Relaxed surfaces of CuTl11Pa4F32 (Cm)

Miller indices refer to the conventional cell with roughly a = 12.2 Å, b = 12.3 Å, c = 12.7 Å, beta = 90.2°. A slab's termination, or an adsorbate's site, needn't be the most stable one. Unless it was free, the lattice is the bulk crystal's, which may come from another functional.

A (11-1) slab (2 Cu, 64 F, 8 Pa and 22 Tl atoms), relaxed in r2SCAN with the first 40 atoms held:
96
Lattice="8.5199 0 0 0.2943 14.9825 0 0 0 28.7786" pbc="T T F"
F 1.035 12.931 11.815
F 4.938 5.154 11.891
F 6.596 1.586 12.194
Tl 6.543 11.708 12.214
Tl 2.18 4.162 12.302
F 2.515 9.06 12.349
Tl 4.047 0.077 12.582
Pa 6.47 3.696 12.605
Tl 8.645 7.404 12.704
Pa 2.436 11.232 12.665
Cu 8.346 13.834 12.854
F 4.448 2.869 13.016
Tl 4.784 7.611 12.968
F 0.382 10.597 12.977
F 8.463 3.088 13.308
F 4.444 10.562 13.295
F 6.74 5.599 13.72
F 2.643 13.085 13.817
F 2.52 6.576 13.98
F 7.034 14.414 13.993
F 6.311 3.257 14.785
F 2.269 10.712 14.804
F 6.652 11.921 14.921
F 2.143 4.226 15.008
F 0.36 6.825 15.442
F 4.862 14.265 15.515
Tl 4.066 2.204 15.819
F 4.36 6.998 15.776
F 0.325 14.448 15.819
Tl 0.196 2.342 15.909
Tl 8.485 9.662 15.855
Pa 2.358 6.115 16.158
Tl 4.621 9.772 16.182
Pa 6.843 13.652 16.218
Tl 6.683 5.645 16.504
F 2.199 8.316 16.519
Tl 2.569 13.147 16.496
F 6.373 0.852 16.566
F 3.904 4.673 16.865
F 8.309 12.171 16.946
F 3.531 1.878 7.929
F 7.991 9.357 7.893
F 0.409 1.994 8.018
F 4.844 9.43 8.02
F 2.203 14.414 8.023
F 6.333 6.915 8.069
Tl 4.483 12.585 8.922
Tl 8.598 5.061 8.986
Tl 8.7 12.596 9.126
Tl 6.325 1.047 9.178
Pa 1.988 1.212 9.196
Tl 4.265 5.076 9.225
Tl 2.22 8.504 9.184
Pa 6.459 8.715 9.185
F 6.51 10.874 9.522
F 2.079 3.365 9.591
F 3.744 0.072 9.909
F 8.19 7.604 9.925
F 6.542 13.607 9.885
F 0.255 0.191 10.01
F 2.128 6.164 9.987
F 4.744 7.722 10.124
F 6.197 3.415 10.424
F 2.043 10.881 10.541
F 2.129 1.485 11.363
F 6.62 9.082 11.36
F 7.994 4.938 11.499
F 3.924 12.418 11.506
F 0.857 4.978 17.272
F 5.387 12.386 17.307
F 6.617 8.231 17.421
F 1.976 0.873 17.705
F 2.78 6.516 18.289
F 6.649 3.594 18.366
F 7.141 14.028 18.375
F 2.512 11.143 18.645
F 4.195 2.068 18.673
Cu 8.432 3.476 18.701
F 8.44 9.514 18.713
F 4.935 9.547 18.858
F 6.688 6.351 19.234
F 1.626 3.096 19.283
Tl 4.471 4.761 19.53
F 2.423 13.942 19.507
Pa 6.713 8.471 19.626
Tl 2.407 8.764 19.644
Tl 0.395 12.108 19.575
Tl 6.665 1.245 19.697
Pa 2.587 1.085 19.759
Tl 4.544 12.112 19.8
F 4.647 14.957 20.325
F 6.745 10.313 20.69
F 0.769 0.867 20.805
F 5.15 7.799 20.871
F 8.289 7.878 20.869
F 3.225 2.213 21.384
